Relaxed point defects in PtSnGe (R-3m)

Each is one defect in a periodic cell, named by the atoms that it adds and removes. Nearby atoms may have rearranged, and its site needn't be the most stable one. Unless it was free, the lattice is the bulk crystal's, which may come from another functional.

One interstitial H atom (Ge16HPt16Sn16), relaxed in r2SCAN with the lattice free:
49
Lattice="-4.042 -7.0281 0.0143 -8.0839 0 0 20.2098 11.7341 -17.838" pbc="T T T"
Sn 12.152 7.043 -16.719
Sn 16.191 7.043 -16.719
Sn 14.171 10.556 -16.718
Sn 18.213 10.589 -16.712
Pt 8.119 4.719 -15.172
Pt 12.139 4.719 -15.172
Pt 10.129 8.229 -15.224
Pt 14.171 8.214 -15.217
Ge 6.087 5.877 -14.287
Ge 10.129 5.913 -14.265
Ge 12.149 9.401 -14.318
Ge 16.194 9.401 -14.318
Ge 10.129 8.246 -12.593
Ge 14.171 8.214 -12.622
Ge 8.126 4.722 -12.545
Ge 12.133 4.722 -12.545
Pt 4.054 2.374 -11.672
Pt 8.121 2.374 -11.671
Pt 6.087 5.892 -11.661
Pt 10.129 5.955 -11.599
Sn 0.087 0.082 -10.099
Sn 4.004 0.082 -10.099
Sn 6.087 3.556 -10.141
H 10.129 5.316 -10.083
Sn 2.045 3.229 -10.021
Sn 6.087 1.152 -7.791
Sn 4.1 4.657 -7.781
Sn 8.075 4.657 -7.781
Sn 2.045 1.126 -7.703
Pt -1.997 -1.195 -6.291
Pt 0.018 2.325 -6.251
Pt 4.073 2.325 -6.251
Pt 2.045 -1.193 -6.231
Ge -4 -0.018 -5.352
Ge 0.007 -0.018 -5.352
Ge -1.997 3.5 -5.351
Ge 2.045 3.507 -5.365
Ge -1.997 -1.189 -3.637
Ge 2.045 -1.184 -3.615
Ge 0.025 2.331 -3.626
Ge 4.066 2.331 -3.626
Pt -6.039 -3.52 -2.716
Pt -1.997 -3.518 -2.716
Pt -4.012 -0.01 -2.73
Pt 0.019 -0.01 -2.73
Sn -10.08 -5.86 -1.21
Sn -6.039 -5.86 -1.195
Sn -8.055 -2.342 -1.203
Sn -4.022 -2.342 -1.203
